Relaxed structures: Pm-3m ScPd3(100) on Pnma PrScO3(101)

4 cells of ScPd3(100) on 1 of PrScO3(101), with [001] along [010]; the film is strained by +1.8% and +1.3% in the plane and −1.6% along its normal. The learned potential PET-MAD placed the film on the substrate, for up to three pairs of terminations. DFT then relaxed up to 6 Å on each side of the interface, with the rest of the substrate held and the rest of the film rigid, and the same atoms of each slab alone.

The interface (60 O, 36 Pd, 20 Pr and 32 Sc atoms), relaxed in r2SCAN+rVV10:
148
Lattice="8.0379 0 0 0 8.0714 0 0 0 44.8" pbc="T T F"
O 4.135 5.457 7.295
O 7.903 5.454 7.294
O 2.01 7.694 7.329
Sc 4.035 7.48 7.429
Sc 8.022 7.479 7.429
Sc 0.097 3.513 7.542
Sc 3.92 3.512 7.541
O 4.249 1.53 7.663
O 7.807 1.53 7.664
O 2.009 3.425 7.957
O 6.029 7.508 7.964
Pr 2.009 1.236 9.231
Pr 2.015 5.55 9.271
Pr 6.028 1.5 9.393
O 4.566 3.711 9.38
O 7.487 3.71 9.38
O 0.374 7.226 9.431
O 3.644 7.232 9.431
Pr 6.033 5.697 9.458
O 6.028 7.763 10.924
O 0.466 1.474 11.059
O 3.552 1.475 11.06
O 2.008 4.044 11.093
Sc 4.06 3.476 11.411
Sc 7.995 3.475 11.41
Sc 4.044 7.553 11.45
Sc 8.013 7.551 11.451
O 6.027 2.903 11.706
O 4.425 5.516 11.777
O 7.631 5.515 11.777
O 2.01 7.264 11.981
Pr 2.01 1.362 13.156
Pr 2.01 5.289 13.269
O 0.442 3.15 13.434
O 3.577 3.15 13.434
O 4.461 7.986 13.425
O 7.596 7.986 13.425
Pr 6.028 5.848 13.591
Pr 6.028 1.703 13.704
O 6.028 3.872 14.879
O 0.442 5.628 15.046
O 3.577 5.628 15.046
O 2.01 0.143 15.175
Sc 0 3.62 15.447
Sc 4.019 3.62 15.447
Sc 0 7.655 15.447
Sc 4.019 7.655 15.447
O 6.028 7.097 15.718
O 4.461 1.611 15.847
O 7.596 1.611 15.847
O 2.01 3.367 16.014
Pr 2.01 5.537 17.19
Pr 2.01 1.392 17.303
O 4.461 4.089 17.459
O 7.596 4.089 17.459
O 0.442 7.325 17.468
O 3.577 7.325 17.468
Pr 6.028 1.95 17.624
Pr 6.028 5.877 17.737
O 6.028 8.046 18.912
O 0.442 1.731 19.08
O 3.577 1.731 19.08
O 2.01 4.317 19.208
Sc 0 3.758 19.48
Sc 4.019 3.758 19.48
Sc 0 7.794 19.48
Sc 4.019 7.794 19.48
O 6.028 3.2 19.752
O 4.461 5.785 19.88
O 7.596 5.785 19.88
O 2.01 7.542 20.048
Pr 2.01 1.631 21.215
Pr 2.01 5.583 21.357
O 4.453 0.175 21.462
O 7.604 0.175 21.462
O 0.432 3.448 21.5
O 3.588 3.448 21.5
Pr 6.029 1.936 21.746
Pr 6.029 6.061 21.662
O 2.01 0.246 23.131
O 6.029 4.095 23.138
O 0.346 5.859 23.127
O 3.674 5.859 23.126
Sc 0.061 3.855 23.526
Sc 3.959 3.855 23.526
Sc 0.018 7.877 23.478
Sc 4.002 7.877 23.478
O 6.029 7.478 23.662
O 4.322 1.84 23.824
O 7.736 1.84 23.824
O 2.01 3.654 24.072
Pr 2.01 1.556 25.278
Pr 6.029 2.142 25.429
Pr 2.01 5.817 25.378
Pr 6.029 5.94 25.504
O 0.445 7.641 25.546
O 3.575 7.641 25.546
O 4.37 4.149 25.665
O 7.688 4.148 25.665
O 6.029 0.093 26.64
Sc 4.158 7.91 27.638
Sc 7.9 7.91 27.638
Sc 4.029 3.915 27.749
Sc 8.03 3.915 27.749
Pd 2.011 1.891 27.982
Pd 6.03 1.955 28.135
Pd 2.011 5.827 28.078
Pd 6.03 5.84 28.219
Pd 2.011 7.916 29.714
Pd 0.034 1.835 29.811
Pd 3.988 1.835 29.811
Pd 2.011 3.848 29.842
Pd 0.029 5.911 29.841
Pd 3.993 5.911 29.841
Pd 6.03 3.842 29.888
Pd 6.03 7.93 29.895
Pd 2.011 1.832 31.77
Pd 6.03 1.854 31.787
Sc 0.009 3.86 31.768
Sc 4.013 3.86 31.768
Pd 2.011 5.896 31.77
Pd 6.03 5.869 31.779
Sc 0.025 7.912 31.762
Sc 3.996 7.912 31.762
Pd 0.002 1.848 33.681
Pd 4.021 1.848 33.681
Pd 2.01 3.866 33.681
Pd 6.029 3.866 33.681
Pd 0.002 5.884 33.681
Pd 4.021 5.884 33.681
Pd 2.01 7.901 33.681
Pd 6.029 7.901 33.681
Pd 2.011 1.849 35.605
Pd 6.03 1.849 35.605
Pd 2.011 5.885 35.605
Pd 6.03 5.885 35.605
Sc 0.004 3.867 35.684
Sc 4.023 3.867 35.684
Sc 0.004 7.903 35.684
Sc 4.023 7.903 35.684
Pd 0.002 1.848 37.492
Pd 4.021 1.848 37.492
Pd 2.01 3.866 37.492
Pd 6.029 3.866 37.492
Pd 0.002 5.884 37.492
Pd 4.021 5.884 37.492
Pd 2.01 7.902 37.492
Pd 6.029 7.902 37.492

The slab of Pnma PrScO3(101) alone (60 O, 20 Pr and 20 Sc atoms), relaxed in r2SCAN+rVV10:
100
Lattice="8.0379 0 0 0 8.0714 0 0 0 33.6" pbc="T T F"
O 4.135 5.457 7.074
O 7.903 5.454 7.074
O 2.01 7.694 7.109
Sc 4.035 7.48 7.208
Sc 8.022 7.479 7.208
Sc 0.097 3.513 7.321
Sc 3.92 3.512 7.32
O 4.249 1.53 7.442
O 7.807 1.53 7.443
O 2.009 3.425 7.736
O 6.029 7.508 7.743
Pr 2.009 1.236 9.01
Pr 2.015 5.55 9.05
Pr 6.028 1.5 9.173
O 4.566 3.711 9.159
O 7.487 3.71 9.159
Pr 6.033 5.697 9.237
O 0.374 7.226 9.21
O 3.644 7.232 9.21
O 6.028 7.763 10.703
O 0.466 1.474 10.839
O 3.552 1.475 10.839
O 2.008 4.044 10.873
Sc 4.06 3.476 11.19
Sc 7.995 3.475 11.189
Sc 4.044 7.553 11.23
Sc 8.013 7.551 11.23
O 6.027 2.903 11.485
O 4.425 5.516 11.557
O 7.631 5.515 11.556
O 2.01 7.264 11.76
Pr 2.01 1.362 12.935
Pr 2.01 5.289 13.049
O 0.442 3.15 13.214
O 3.577 3.15 13.214
O 4.461 7.986 13.205
O 7.596 7.986 13.205
Pr 6.028 5.848 13.37
Pr 6.028 1.703 13.483
O 6.028 3.872 14.658
O 0.442 5.628 14.826
O 3.577 5.628 14.826
O 2.01 0.143 14.954
Sc 0 3.62 15.226
Sc 4.019 3.62 15.226
Sc 0 7.655 15.226
Sc 4.019 7.655 15.226
O 6.028 7.097 15.498
O 4.461 1.611 15.626
O 7.596 1.611 15.626
O 2.01 3.367 15.793
Pr 2.01 5.537 16.969
Pr 2.01 1.392 17.082
O 4.461 4.089 17.238
O 7.596 4.089 17.238
O 0.442 7.325 17.247
O 3.577 7.325 17.247
Pr 6.028 1.95 17.403
Pr 6.028 5.877 17.516
O 6.028 8.046 18.692
O 0.442 1.731 18.859
O 3.577 1.731 18.859
O 2.01 4.317 18.988
Sc 0 3.758 19.259
Sc 4.019 3.758 19.259
Sc 0 7.794 19.259
Sc 4.019 7.794 19.259
O 6.028 3.2 19.531
O 4.461 5.785 19.659
O 7.596 5.785 19.659
O 2.01 7.542 19.827
Pr 2.01 1.68 20.964
Pr 2.01 5.551 21.101
O 4.469 0.19 21.261
O 7.588 0.19 21.261
O 0.419 3.442 21.289
O 3.6 3.442 21.289
Pr 6.028 6.062 21.426
Pr 6.028 2 21.563
O 6.029 4.106 22.779
O 0.489 5.898 22.89
O 3.53 5.898 22.891
O 2.009 0.452 22.962
Sc 4.036 7.904 23.263
Sc 8.021 7.903 23.263
Sc 0.001 3.92 23.391
Sc 4.018 3.92 23.392
O 6.028 7.337 23.513
O 4.43 1.884 23.765
O 7.628 1.884 23.766
O 2.01 3.566 23.916
Pr 2.009 1.419 25.015
Pr 2.01 5.773 24.987
O 0.531 7.596 25.216
O 3.486 7.597 25.216
O 4.402 4.49 25.363
O 7.656 4.49 25.363
Pr 6.029 2.498 25.462
Pr 6.03 6.586 25.671
O 6.029 0.587 26.555

The strained slab of Pm-3m ScPd3(100) alone (36 Pd and 12 Sc atoms), relaxed in r2SCAN+rVV10:
48
Lattice="8.0379 0 0 0 8.0714 0 0 0 23.04" pbc="T T F"
Pd 2.013 1.805 6.739
Pd 6.032 1.805 6.739
Pd 2.013 5.841 6.739
Pd 6.032 5.841 6.739
Sc 0.004 3.823 6.831
Sc 4.023 3.823 6.831
Sc 0.004 7.859 6.831
Sc 4.023 7.859 6.831
Pd 0.003 1.805 8.618
Pd 4.022 1.805 8.618
Pd 2.013 3.823 8.619
Pd 6.032 3.823 8.619
Pd 0.003 5.841 8.618
Pd 4.022 5.841 8.618
Pd 2.013 7.859 8.619
Pd 6.032 7.859 8.619
Pd 2.013 1.805 10.587
Pd 6.032 1.805 10.587
Sc 0.003 3.823 10.595
Sc 4.022 3.823 10.595
Pd 2.013 5.841 10.587
Pd 6.032 5.841 10.587
Sc 0.003 7.859 10.595
Sc 4.022 7.859 10.595
Pd 0.004 1.806 12.498
Pd 4.023 1.806 12.498
Pd 2.012 3.823 12.498
Pd 6.031 3.823 12.498
Pd 0.004 5.841 12.498
Pd 4.023 5.841 12.498
Pd 2.012 7.859 12.498
Pd 6.031 7.859 12.498
Pd 2.013 1.806 14.422
Pd 6.032 1.806 14.422
Pd 2.013 5.842 14.422
Pd 6.032 5.842 14.422
Sc 0.006 3.824 14.5
Sc 4.025 3.824 14.5
Sc 0.006 7.86 14.5
Sc 4.025 7.86 14.5
Pd 0.004 1.806 16.309
Pd 4.023 1.806 16.309
Pd 2.012 3.824 16.309
Pd 6.031 3.824 16.309
Pd 0.004 5.841 16.309
Pd 4.023 5.841 16.309
Pd 2.012 7.859 16.309
Pd 6.031 7.859 16.309

The interface (60 O, 36 Pd, 20 Pr and 32 Sc atoms), relaxed in r2SCAN+rVV10:
148
Lattice="8.0379 0 0 0 8.0714 0 0 0 44.8" pbc="T T F"
O 2.011 2.83 6.754
Pr 2.009 4.877 7.581
Pr 2.01 0.899 7.775
O 0.371 6.973 7.886
O 3.645 6.98 7.886
O 4.584 3.846 8.035
O 7.474 3.849 8.036
Pr 6.029 1.946 8.206
Pr 6.029 5.671 8.197
O 6.03 7.876 9.363
O 0.379 1.5 9.477
O 3.648 1.501 9.474
O 2.01 4.112 9.735
Sc 4.027 7.534 9.871
Sc 8.031 7.531 9.87
Sc 0.013 3.546 9.999
Sc 4.008 3.548 10.001
O 6.029 2.918 10.276
O 4.497 5.546 10.366
O 7.571 5.545 10.373
O 2.01 7.368 10.46
Pr 2.01 1.383 11.738
Pr 2.009 5.427 11.844
O 0.431 3.173 12.006
O 3.587 3.177 12.005
O 4.42 7.977 11.981
O 7.639 7.978 11.981
Pr 6.032 5.84 12.151
Pr 6.031 1.658 12.256
O 6.028 3.872 13.452
O 0.442 5.628 13.619
O 3.577 5.628 13.619
O 2.01 0.143 13.748
Sc 0 3.62 14.019
Sc 4.019 3.62 14.019
Sc 0 7.655 14.019
Sc 4.019 7.655 14.019
O 6.028 7.097 14.291
O 4.461 1.611 14.42
O 7.596 1.611 14.42
O 2.01 3.367 14.587
Pr 2.01 5.537 15.762
Pr 2.01 1.392 15.875
O 4.461 4.089 16.032
O 7.596 4.089 16.032
O 0.442 7.325 16.041
O 3.577 7.325 16.041
Pr 6.028 1.95 16.197
Pr 6.028 5.877 16.31
O 6.028 8.046 17.485
O 0.442 1.731 17.653
O 3.577 1.731 17.653
O 2.01 4.317 17.781
Sc 0 3.758 18.053
Sc 4.019 3.758 18.053
Sc 0 7.794 18.053
Sc 4.019 7.794 18.053
O 6.028 3.2 18.324
O 4.461 5.785 18.453
O 7.596 5.785 18.453
O 2.01 7.542 18.62
Pr 2.01 1.64 19.796
Pr 2.01 5.566 19.909
O 4.461 0.192 20.065
O 7.596 0.192 20.065
O 0.442 3.428 20.074
O 3.577 3.428 20.074
Pr 6.028 6.125 20.23
Pr 6.028 1.98 20.343
O 6.03 4.181 21.566
O 3.592 5.894 21.69
O 2.019 0.437 21.811
O 0.424 5.9 21.784
Sc 0.018 3.847 22.065
Sc 3.994 3.874 22.064
Sc 3.983 7.921 22.081
Sc 0.036 7.975 22.097
O 6.021 7.412 22.32
O 7.55 1.884 22.399
O 4.429 1.863 22.464
O 2.002 3.626 22.556
Pr 1.935 5.764 23.881
Pr 2.109 1.759 24.064
O 4.503 4.235 24.064
O 3.548 7.483 24.148
O 0.552 7.763 24.116
Pr 5.999 2.165 24.228
O 7.583 4.182 24.158
Pr 6.016 5.981 24.157
O 6.13 0.054 25.354
O 2.096 3.942 25.352
O 3.933 1.82 25.549
Sc 4.229 7.932 26.025
Sc 0.203 3.9 26.098
Sc 3.975 3.889 26.081
Sc 7.979 7.956 26.094
O 0.711 1.79 26.186
O 4.807 5.878 26.328
O 0.604 6.001 26.298
O 6.088 3.176 26.52
Sc 1.294 1.847 28.246
Sc 5.483 2.122 28.22
Sc 5.235 5.935 28.32
Sc 1.248 6.027 28.273
Pd 7.405 3.992 28.538
Pd 3.31 8.028 28.475
Pd 3.235 3.913 28.57
Pd 7.26 7.997 28.588
Pd 3.3 1.925 30.305
Pd 7.308 1.957 30.31
Pd 1.261 3.958 30.34
Pd 5.296 3.951 30.291
Pd 3.276 5.988 30.281
Pd 7.299 5.971 30.325
Pd 1.281 7.999 30.289
Pd 5.263 8.005 30.306
Pd 3.273 3.965 32.249
Sc 5.28 5.989 32.247
Sc 1.275 1.943 32.25
Sc 5.281 1.937 32.255
Pd 7.279 3.957 32.269
Sc 1.262 5.975 32.254
Pd 3.26 7.99 32.253
Pd 7.294 7.998 32.25
Pd 3.269 1.942 34.161
Pd 7.288 1.942 34.161
Pd 1.261 3.96 34.161
Pd 5.28 3.96 34.161
Pd 3.269 5.978 34.161
Pd 7.288 5.978 34.161
Pd 1.261 7.996 34.161
Pd 5.28 7.996 34.161
Pd 3.27 3.961 36.085
Pd 7.289 3.961 36.085
Pd 3.27 7.996 36.085
Pd 7.289 7.996 36.085
Sc 1.263 1.943 36.164
Sc 5.282 1.943 36.164
Sc 1.263 5.979 36.164
Sc 5.282 5.979 36.164
Pd 3.27 1.943 37.972
Pd 7.289 1.943 37.972
Pd 1.261 3.96 37.972
Pd 5.28 3.96 37.972
Pd 3.27 5.978 37.972
Pd 7.289 5.978 37.972
Pd 1.261 7.996 37.972
Pd 5.28 7.996 37.972

The slab of Pnma PrScO3(101) alone (60 O, 20 Pr and 20 Sc atoms), relaxed in r2SCAN+rVV10:
100
Lattice="8.0379 0 0 0 8.0714 0 0 0 33.6" pbc="T T F"
O 2.011 2.83 7.063
Pr 2.009 4.877 7.89
Pr 2.01 0.899 8.084
O 0.371 6.973 8.194
O 3.645 6.98 8.194
O 4.584 3.846 8.344
O 7.474 3.849 8.345
Pr 6.029 1.946 8.514
Pr 6.029 5.671 8.506
O 6.03 7.876 9.672
O 0.379 1.5 9.786
O 3.648 1.501 9.783
O 2.01 4.112 10.044
Sc 4.027 7.534 10.179
Sc 8.031 7.531 10.179
Sc 0.013 3.546 10.308
Sc 4.008 3.548 10.31
O 6.029 2.918 10.585
O 4.497 5.546 10.674
O 7.571 5.545 10.681
O 2.01 7.368 10.769
Pr 2.01 1.383 12.047
Pr 2.009 5.427 12.153
O 0.431 3.173 12.315
O 3.587 3.177 12.314
O 4.42 7.977 12.29
O 7.639 7.978 12.29
Pr 6.032 5.84 12.46
Pr 6.031 1.658 12.565
O 6.028 3.872 13.761
O 0.442 5.628 13.928
O 3.577 5.628 13.928
O 2.01 0.143 14.057
Sc 0 3.62 14.328
Sc 4.019 3.62 14.328
Sc 0 7.655 14.328
Sc 4.019 7.655 14.328
O 6.028 7.097 14.6
O 4.461 1.611 14.728
O 7.596 1.611 14.728
O 2.01 3.367 14.896
Pr 2.01 5.537 16.071
Pr 2.01 1.392 16.184
O 4.461 4.089 16.34
O 7.596 4.089 16.34
O 0.442 7.325 16.349
O 3.577 7.325 16.349
Pr 6.028 1.95 16.506
Pr 6.028 5.877 16.619
O 6.028 8.046 17.794
O 0.442 1.731 17.962
O 3.577 1.731 17.962
O 2.01 4.317 18.09
Sc 0 3.758 18.362
Sc 4.019 3.758 18.362
Sc 0 7.794 18.362
Sc 4.019 7.794 18.362
O 6.028 3.2 18.633
O 4.461 5.785 18.762
O 7.596 5.785 18.762
O 2.01 7.542 18.929
Pr 2.01 1.64 20.105
Pr 2.01 5.566 20.218
O 4.461 0.192 20.374
O 7.596 0.192 20.374
O 0.442 3.428 20.383
O 3.577 3.428 20.383
Pr 6.028 6.125 20.539
Pr 6.028 1.98 20.652
O 6.028 4.197 21.91
O 0.422 5.896 22.02
O 3.597 5.896 22.019
O 2.009 0.472 22.108
Sc 0.027 3.859 22.354
Sc 3.992 3.86 22.354
Sc 0.042 7.938 22.387
Sc 3.977 7.938 22.387
O 6.028 7.359 22.687
O 4.493 1.87 22.752
O 7.564 1.87 22.752
O 2.009 3.64 22.895
Pr 2.009 5.681 24.322
Pr 2.01 1.805 24.386
O 4.374 4.211 24.374
O 7.683 4.21 24.374
O 0.571 7.67 24.399
O 3.448 7.669 24.399
Pr 6.029 5.851 24.498
Pr 6.028 2.134 24.596
O 6.028 7.982 25.742
O 2.009 3.882 25.859
O 0.2 1.805 26.075
O 3.819 1.805 26.075
Sc 4.125 7.893 26.214
Sc 7.932 7.893 26.214
Sc 0.023 3.939 26.362
Sc 3.995 3.939 26.362
O 6.028 3.72 26.468
O 0.118 5.961 26.513
O 3.9 5.961 26.515

The interface (60 O, 36 Pd, 20 Pr and 32 Sc atoms), relaxed in r2SCAN+rVV10:
148
Lattice="8.0379 0 0 0 8.0714 0 0 0 44.8" pbc="T T F"
O 2.011 2.83 6.822
Pr 2.009 4.877 7.649
Pr 2.01 0.899 7.843
O 0.371 6.973 7.953
O 3.645 6.98 7.953
O 4.584 3.846 8.102
O 7.474 3.849 8.103
Pr 6.029 1.946 8.273
Pr 6.029 5.671 8.264
O 6.03 7.876 9.431
O 0.379 1.5 9.544
O 3.648 1.501 9.541
O 2.01 4.112 9.803
Sc 4.027 7.534 9.938
Sc 8.031 7.531 9.937
Sc 0.013 3.546 10.067
Sc 4.008 3.548 10.069
O 6.029 2.918 10.343
O 4.497 5.546 10.433
O 7.571 5.545 10.44
O 2.01 7.368 10.528
Pr 2.01 1.383 11.805
Pr 2.009 5.427 11.912
O 4.42 7.977 12.048
O 7.639 7.978 12.049
O 0.431 3.173 12.073
O 3.587 3.177 12.073
Pr 6.032 5.84 12.218
Pr 6.031 1.658 12.323
O 6.028 3.872 13.519
O 0.442 5.628 13.687
O 3.577 5.628 13.687
O 2.01 0.143 13.815
Sc 0 3.62 14.087
Sc 4.019 3.62 14.087
Sc 0 7.655 14.087
Sc 4.019 7.655 14.087
O 6.028 7.097 14.358
O 4.461 1.611 14.487
O 7.596 1.611 14.487
O 2.01 3.367 14.655
Pr 2.01 5.537 15.83
Pr 2.01 1.392 15.943
O 4.461 4.089 16.099
O 7.596 4.089 16.099
O 0.442 7.325 16.108
O 3.577 7.325 16.108
Pr 6.028 1.95 16.264
Pr 6.028 5.877 16.377
O 6.028 8.046 17.552
O 0.442 1.731 17.72
O 3.577 1.731 17.72
O 2.01 4.317 17.849
Sc 0 3.758 18.12
Sc 4.019 3.758 18.12
Sc 0 7.794 18.12
Sc 4.019 7.794 18.12
O 6.028 3.2 18.392
O 4.461 5.785 18.52
O 7.596 5.785 18.52
O 2.01 7.542 18.688
Pr 2.01 1.64 19.863
Pr 2.01 5.566 19.976
O 4.461 0.192 20.132
O 7.596 0.192 20.132
O 0.442 3.428 20.141
O 3.577 3.428 20.141
Pr 6.028 6.125 20.297
Pr 6.028 1.98 20.41
O 6.028 4.174 21.598
O 0.45 5.909 21.803
O 3.568 5.909 21.803
O 2.009 0.463 21.885
Sc 0.009 3.871 22.115
Sc 4.009 3.871 22.115
Sc 0.021 7.948 22.163
Sc 3.997 7.948 22.163
O 4.487 1.876 22.503
O 7.569 1.876 22.503
O 6.028 7.358 22.468
O 2.009 3.639 22.625
Pr 2.009 5.762 23.931
Pr 2.009 1.79 24.093
O 4.429 4.215 24.113
O 7.627 4.215 24.113
O 0.56 7.709 24.191
O 3.458 7.709 24.191
Pr 6.028 2.161 24.323
Pr 6.027 5.935 24.392
O 6.028 0.051 25.568
O 2.009 4.039 25.56
O 0.222 1.886 25.792
O 3.795 1.886 25.793
Sc 0.066 3.943 26.107
Sc 3.951 3.943 26.107
Sc 4.103 7.988 26.087
Sc 7.953 7.987 26.088
O 6.028 3.706 26.236
O 4.145 5.981 26.174
O 7.908 5.981 26.174
Pd 0.068 1.877 28.243
Pd 3.944 1.877 28.243
Pd 6.025 3.853 28.347
Pd 4.023 5.966 28.319
Pd 8.027 5.966 28.319
Pd 2.006 7.935 28.314
Pd 2.006 3.949 28.355
Pd 6.025 7.996 28.382
Sc 2.006 1.917 30.184
Sc 6.025 1.902 30.181
Pd 4.034 3.927 30.222
Pd 8.017 3.927 30.222
Sc 2.006 5.936 30.205
Sc 6.025 5.948 30.193
Pd 0.006 7.969 30.232
Pd 4.006 7.969 30.232
Pd 2.006 3.924 32.143
Pd 6.025 3.925 32.149
Pd 4.013 5.943 32.145
Pd 8.036 5.943 32.145
Pd 4.015 1.911 32.151
Pd 8.035 1.911 32.151
Pd 2.006 7.965 32.156
Pd 6.025 7.963 32.153
Sc 2.005 1.907 34.052
Sc 6.024 1.907 34.052
Pd 4.016 3.927 34.077
Pd 8.035 3.927 34.077
Sc 2.005 5.943 34.052
Sc 6.024 5.943 34.052
Pd 4.016 7.963 34.077
Pd 8.035 7.963 34.077
Pd 4.015 1.907 36.041
Pd 8.034 1.907 36.041
Pd 2.007 3.924 36.042
Pd 6.026 3.924 36.042
Pd 4.015 5.942 36.041
Pd 8.034 5.942 36.041
Pd 2.007 7.96 36.042
Pd 6.026 7.96 36.042
Sc 2.007 1.908 37.908
Sc 6.026 1.908 37.908
Pd 4.013 3.922 37.925
Pd 8.032 3.922 37.925
Sc 2.007 5.944 37.908
Sc 6.026 5.944 37.908
Pd 4.013 7.958 37.925
Pd 8.032 7.958 37.925

The strained slab of Pm-3m ScPd3(100) alone (36 Pd and 12 Sc atoms), relaxed in r2SCAN+rVV10:
48
Lattice="8.0379 0 0 0 8.0714 0 0 0 23.04" pbc="T T F"
Pd 4.013 1.886 6.729
Pd 8.032 1.886 6.729
Pd 2.004 3.904 6.727
Pd 6.023 3.904 6.727
Pd 4.013 5.921 6.729
Pd 8.032 5.921 6.729
Pd 2.004 7.939 6.727
Pd 6.023 7.939 6.727
Sc 2.004 1.885 8.561
Sc 6.023 1.885 8.561
Pd 4.013 3.904 8.605
Pd 8.032 3.904 8.605
Sc 2.004 5.921 8.561
Sc 6.023 5.921 8.561
Pd 4.013 7.939 8.605
Pd 8.032 7.939 8.605
Pd 4.013 1.886 10.541
Pd 8.032 1.886 10.541
Pd 2.004 3.904 10.541
Pd 6.023 3.904 10.541
Pd 4.013 5.922 10.541
Pd 8.032 5.922 10.541
Pd 2.004 7.939 10.541
Pd 6.023 7.939 10.541
Sc 2.003 1.885 12.437
Sc 6.022 1.885 12.437
Sc 2.003 5.921 12.437
Sc 6.022 5.921 12.437
Pd 4.014 3.905 12.462
Pd 8.033 3.905 12.462
Pd 4.014 7.94 12.462
Pd 8.033 7.94 12.462
Pd 4.013 1.884 14.425
Pd 8.032 1.884 14.425
Pd 2.005 3.902 14.427
Pd 6.024 3.902 14.427
Pd 4.013 5.92 14.425
Pd 8.032 5.92 14.425
Pd 2.005 7.937 14.427
Pd 6.024 7.937 14.427
Sc 2.006 1.886 16.293
Sc 6.024 1.886 16.293
Pd 4.011 3.9 16.309
Pd 8.03 3.9 16.309
Sc 2.006 5.921 16.293
Sc 6.024 5.921 16.293
Pd 4.011 7.935 16.309
Pd 8.03 7.935 16.309
